Relaxed structures: P4/nmm ThOTe(001) on P-3m1 SrMg2Sb2(0001)

8 cells of ThOTe(001) on 7 of SrMg2Sb2(0001), with [010] along [1-100]; the film is strained by −0.1% and −1.2% in the plane and +1.8% along its normal. The learned potential PET-MAD placed the film on the substrate, for up to three pairs of terminations. DFT then relaxed up to 6 Å on each side of the interface, with the rest of the substrate held and the rest of the film rigid, and the same atoms of each slab alone.

The interface (42 Mg, 48 O, 42 Sb, 21 Sr, 48 Te and 48 Th atoms), relaxed in r2SCAN+rVV10:
249
Lattice="0 8.1642 0 -16.4976 -4.0821 0 0 0 60.48" pbc="T T F"
Mg -14.144 -2.717 7.662
Mg -11.788 1.365 7.662
Mg -7.074 1.365 7.662
Mg -2.361 1.365 7.662
Mg -9.431 5.447 7.662
Mg -4.717 5.447 7.662
Mg -0.004 5.447 7.662
Sb -11.786 -1.359 8.217
Sb -7.072 -1.358 8.217
Sb -14.143 2.724 8.217
Sb -9.429 2.724 8.217
Sb -4.715 2.724 8.217
Sb -0.002 2.724 8.217
Sb -2.359 6.806 8.217
Sr -16.495 -4.08 10.324
Sr -14.139 0.002 10.324
Sr -9.425 0.002 10.324
Sr -4.711 0.002 10.324
Sr -11.782 4.084 10.324
Sr -7.068 4.084 10.324
Sr -2.354 4.084 10.324
Sb -14.141 -2.721 12.314
Sb -11.784 1.361 12.314
Sb -7.07 1.361 12.314
Sb -2.357 1.361 12.314
Sb -9.427 5.443 12.314
Sb -4.714 5.443 12.314
Sb 0 5.443 12.314
Mg -11.784 -1.361 13.211
Mg -7.07 -1.361 13.211
Mg -14.141 2.721 13.211
Mg -9.427 2.721 13.211
Mg -4.714 2.721 13.211
Mg 0 2.721 13.211
Mg -2.357 6.804 13.211
Mg -14.141 -2.721 15.215
Mg -11.784 1.361 15.215
Mg -7.07 1.361 15.215
Mg -2.357 1.361 15.215
Mg -9.427 5.443 15.215
Mg -4.714 5.443 15.215
Mg 0 5.443 15.215
Sb -11.784 -1.361 16.111
Sb -7.07 -1.361 16.111
Sb -14.141 2.721 16.111
Sb -9.427 2.721 16.111
Sb -4.714 2.721 16.111
Sb 0 2.721 16.111
Sb -2.357 6.804 16.111
Sr -14.141 0 18.125
Sr -9.427 0 18.125
Sr -4.714 0 18.125
Sr 0 0 18.125
Sr -11.784 4.082 18.125
Sr -7.07 4.082 18.125
Sr -2.357 4.082 18.125
Sb -14.141 -2.721 20.138
Sb -11.784 1.361 20.138
Sb -7.07 1.361 20.138
Sb -2.357 1.361 20.138
Sb -9.427 5.443 20.138
Sb -4.714 5.443 20.138
Sb 0 5.443 20.138
Mg -11.784 -1.361 21.035
Mg -7.07 -1.361 21.035
Mg -14.141 2.721 21.035
Mg -9.427 2.721 21.035
Mg -4.714 2.721 21.035
Mg 0 2.721 21.035
Mg -2.357 6.804 21.035
Mg -14.141 -2.721 23.039
Mg -11.784 1.361 23.039
Mg -7.07 1.361 23.039
Mg -2.357 1.361 23.039
Mg -9.427 5.443 23.039
Mg -4.714 5.443 23.039
Mg 0 5.443 23.039
Sb -11.784 -1.361 23.935
Sb -7.07 -1.361 23.935
Sb -14.141 2.721 23.935
Sb -9.427 2.721 23.935
Sb -4.714 2.721 23.935
Sb 0 2.721 23.935
Sb -2.357 6.804 23.935
Sr -14.13 -0.013 25.971
Sr -9.417 -0.009 25.964
Sr -4.713 -0.004 25.966
Sr -11.796 4.072 25.964
Sr -7.081 4.07 25.972
Sr -2.357 4.068 25.977
Sr -0.002 8.16 25.966
Sb -14.175 -2.747 28.021
Sb -11.729 1.341 27.994
Sb -7.039 1.336 28.025
Sb -2.358 1.335 28.043
Sb -16.463 1.355 27.99
Sb -9.482 5.425 27.99
Sb -4.743 5.439 27.991
Mg -11.831 -1.366 28.736
Mg -7.133 -1.369 28.742
Mg -14.079 2.713 28.742
Mg -9.385 2.718 28.735
Mg -4.703 2.721 28.727
Mg -0.014 2.72 28.727
Mg -2.353 6.79 28.713
Te -12.679 -1.027 31.61
Te -8.535 -1.028 31.599
Te -4.431 -1.014 31.631
Te -12.734 3.054 31.598
Te -8.589 3.056 31.613
Te -4.45 3.065 31.639
Te -0.321 3.064 31.637
Te -0.345 7.149 31.628
Th -14.769 -3.077 33.217
Th -14.758 1.021 33.234
Th -10.628 1.01 33.215
Th -6.502 1.005 33.218
Th -2.387 1.005 33.224
Th -10.642 5.093 33.216
Th -6.512 5.105 33.236
Th -2.387 5.11 33.249
O -12.697 -3.067 34.48
O -14.748 -1.029 34.466
O -10.625 -1.031 34.464
O -6.51 -1.029 34.488
O -12.69 1.01 34.477
O -8.573 1.016 34.481
O -4.45 1.027 34.498
O -0.322 1.026 34.497
O -14.761 3.053 34.485
O -10.646 3.051 34.463
O -6.522 3.053 34.467
O -2.385 3.055 34.473
O -8.579 5.092 34.478
O -4.452 5.089 34.489
O -0.319 5.09 34.489
O -2.386 7.138 34.503
Th -12.698 -1.029 35.788
Th -8.575 -1.026 35.79
Th -4.45 -1.022 35.795
Th -12.695 3.056 35.789
Th -8.572 3.053 35.788
Th -4.449 3.052 35.797
Th -0.324 3.052 35.797
Th -0.322 7.141 35.795
Te -14.759 -3.067 37.269
Te -14.759 1.015 37.269
Te -10.635 1.015 37.269
Te -6.51 1.015 37.269
Te -2.386 1.015 37.269
Te -10.635 5.097 37.269
Te -6.51 5.097 37.269
Te -2.386 5.097 37.269
Te -12.697 -1.026 39.465
Te -8.573 -1.026 39.465
Te -4.448 -1.026 39.465
Te -12.697 3.056 39.465
Te -8.573 3.056 39.465
Te -4.448 3.056 39.465
Te -0.324 3.056 39.465
Te -0.324 7.138 39.465
Th -14.759 -3.067 40.978
Th -14.759 1.015 40.978
Th -10.634 1.015 40.978
Th -6.51 1.015 40.978
Th -2.386 1.015 40.978
Th -10.634 5.097 40.978
Th -6.51 5.097 40.978
Th -2.386 5.097 40.978
O -12.696 -3.067 42.272
O -14.759 -1.026 42.268
O -10.634 -1.026 42.268
O -6.51 -1.026 42.268
O -12.696 1.015 42.272
O -8.572 1.015 42.272
O -4.448 1.015 42.272
O -0.323 1.015 42.272
O -14.759 3.056 42.268
O -10.634 3.056 42.268
O -6.51 3.056 42.268
O -2.385 3.056 42.268
O -8.572 5.097 42.272
O -4.448 5.097 42.272
O -0.323 5.097 42.272
O -2.385 7.138 42.268
Th -12.697 -1.026 43.562
Th -8.572 -1.026 43.562
Th -4.448 -1.026 43.562
Th -12.697 3.056 43.562
Th -8.572 3.056 43.562
Th -4.448 3.056 43.562
Th -0.324 3.056 43.562
Th -0.324 7.138 43.562
Te -14.759 -3.067 45.075
Te -14.759 1.015 45.075
Te -10.635 1.015 45.075
Te -6.51 1.015 45.075
Te -2.386 1.015 45.075
Te -10.635 5.097 45.075
Te -6.51 5.097 45.075
Te -2.386 5.097 45.075
Te -12.697 -1.026 47.271
Te -8.573 -1.026 47.271
Te -4.448 -1.026 47.271
Te -12.697 3.056 47.271
Te -8.573 3.056 47.271
Te -4.448 3.056 47.271
Te -0.324 3.056 47.271
Te -0.324 7.138 47.271
Th -14.761 -3.066 48.76
Th -14.761 1.016 48.76
Th -10.637 1.016 48.76
Th -6.512 1.016 48.76
Th -2.388 1.016 48.76
Th -10.637 5.098 48.76
Th -6.512 5.098 48.76
Th -2.388 5.098 48.76
O -12.697 -3.068 50.042
O -14.759 -1.026 50.037
O -10.634 -1.026 50.037
O -6.51 -1.026 50.037
O -12.697 1.014 50.042
O -8.572 1.014 50.042
O -4.448 1.014 50.042
O -0.324 1.014 50.042
O -14.759 3.056 50.037
O -10.634 3.056 50.037
O -6.51 3.056 50.037
O -2.386 3.056 50.037
O -8.572 5.096 50.042
O -4.448 5.096 50.042
O -0.324 5.096 50.042
O -2.386 7.138 50.037
Th -12.7 -1.026 51.297
Th -8.576 -1.026 51.297
Th -4.452 -1.026 51.297
Th -12.7 3.056 51.297
Th -8.576 3.056 51.297
Th -4.452 3.056 51.297
Th -0.327 3.056 51.297
Th -0.327 7.138 51.297
Te -14.761 -3.067 52.859
Te -14.761 1.015 52.859
Te -10.637 1.015 52.859
Te -6.513 1.015 52.859
Te -2.388 1.015 52.859
Te -10.637 5.097 52.859
Te -6.513 5.097 52.859
Te -2.388 5.097 52.859

The strained slab of P4/nmm ThOTe(001) alone (48 O, 48 Te and 48 Th atoms), relaxed in r2SCAN+rVV10:
144
Lattice="0 8.1642 0 -16.4976 -4.0821 0 0 0 34.56" pbc="T T F"
Te -12.696 -1.042 6.614
Te -8.572 -1.042 6.614
Te -4.447 -1.042 6.614
Te -12.696 3.04 6.614
Te -8.572 3.04 6.614
Te -4.447 3.04 6.614
Te -0.323 3.04 6.614
Te -0.323 7.122 6.614
Th -14.759 -3.083 8.214
Th -14.759 0.999 8.214
Th -10.634 1 8.214
Th -6.51 0.999 8.214
Th -2.386 1 8.214
Th -10.635 5.081 8.214
Th -6.51 5.081 8.214
Th -2.386 5.081 8.214
O -12.695 -3.083 9.494
O -14.758 -1.042 9.487
O -10.634 -1.042 9.487
O -6.509 -1.042 9.487
O -12.695 0.999 9.494
O -8.571 0.999 9.494
O -4.446 0.999 9.494
O -0.322 0.999 9.494
O -14.758 3.04 9.487
O -10.634 3.04 9.487
O -6.509 3.04 9.487
O -2.385 3.04 9.487
O -8.571 5.081 9.494
O -4.447 5.081 9.494
O -0.322 5.081 9.494
O -2.385 7.122 9.487
Th -12.696 -1.042 10.779
Th -8.572 -1.042 10.779
Th -4.447 -1.042 10.779
Th -12.696 3.04 10.779
Th -8.571 3.04 10.779
Th -4.447 3.04 10.779
Th -0.323 3.04 10.779
Th -0.323 7.122 10.779
Te -14.758 -3.083 12.281
Te -14.758 0.999 12.281
Te -10.634 0.999 12.281
Te -6.509 0.999 12.281
Te -2.385 0.999 12.281
Te -10.634 5.081 12.281
Te -6.509 5.081 12.281
Te -2.385 5.081 12.281
Te -12.696 -1.042 14.477
Te -8.572 -1.042 14.477
Te -4.447 -1.042 14.477
Te -12.696 3.04 14.477
Te -8.572 3.04 14.477
Te -4.447 3.04 14.477
Te -0.323 3.04 14.477
Te -0.323 7.122 14.477
Th -14.758 -3.083 15.991
Th -14.758 0.999 15.991
Th -10.633 0.999 15.991
Th -6.509 0.999 15.991
Th -2.385 0.999 15.991
Th -10.633 5.081 15.991
Th -6.509 5.081 15.991
Th -2.385 5.081 15.991
O -12.695 -3.083 17.284
O -14.758 -1.042 17.28
O -10.633 -1.042 17.28
O -6.509 -1.042 17.28
O -12.695 0.999 17.284
O -8.571 0.999 17.284
O -4.447 0.999 17.284
O -0.322 0.999 17.284
O -14.758 3.04 17.28
O -10.633 3.04 17.28
O -6.509 3.04 17.28
O -2.384 3.04 17.28
O -8.571 5.081 17.284
O -4.447 5.081 17.284
O -0.322 5.081 17.284
O -2.384 7.122 17.28
Th -12.696 -1.042 18.574
Th -8.571 -1.042 18.574
Th -4.447 -1.042 18.574
Th -12.696 3.04 18.574
Th -8.571 3.04 18.574
Th -4.447 3.04 18.574
Th -0.322 3.04 18.574
Th -0.322 7.122 18.574
Te -14.758 -3.083 20.087
Te -14.758 0.999 20.087
Te -10.634 0.999 20.087
Te -6.509 0.999 20.087
Te -2.385 0.999 20.087
Te -10.634 5.081 20.087
Te -6.509 5.081 20.087
Te -2.385 5.081 20.087
Te -12.696 -1.042 22.284
Te -8.572 -1.042 22.284
Te -4.447 -1.042 22.284
Te -12.696 3.04 22.284
Te -8.572 3.04 22.284
Te -4.447 3.04 22.284
Te -0.323 3.04 22.284
Te -0.323 7.122 22.284
Th -14.76 -3.083 23.772
Th -14.76 1 23.772
Th -10.636 1 23.772
Th -6.511 1 23.772
Th -2.387 1 23.772
Th -10.636 5.082 23.772
Th -6.511 5.082 23.772
Th -2.387 5.082 23.772
O -14.758 -1.042 25.049
O -10.633 -1.042 25.049
O -6.509 -1.042 25.049
O -14.758 3.04 25.049
O -10.633 3.04 25.049
O -6.509 3.04 25.049
O -2.385 3.04 25.049
O -2.385 7.122 25.049
O -12.696 -3.084 25.055
O -12.696 0.998 25.055
O -8.571 0.998 25.055
O -4.447 0.998 25.055
O -0.323 0.998 25.055
O -8.571 5.08 25.055
O -4.447 5.08 25.055
O -0.323 5.08 25.055
Th -12.699 -1.043 26.309
Th -8.575 -1.043 26.309
Th -4.451 -1.043 26.309
Th -12.699 3.04 26.309
Th -8.575 3.04 26.309
Th -4.451 3.04 26.309
Th -0.326 3.039 26.309
Th -0.326 7.122 26.309
Te -14.76 -3.083 27.871
Te -14.76 0.999 27.871
Te -10.636 0.999 27.871
Te -6.511 0.999 27.871
Te -2.387 0.999 27.871
Te -10.636 5.081 27.871
Te -6.511 5.081 27.871
Te -2.387 5.081 27.871
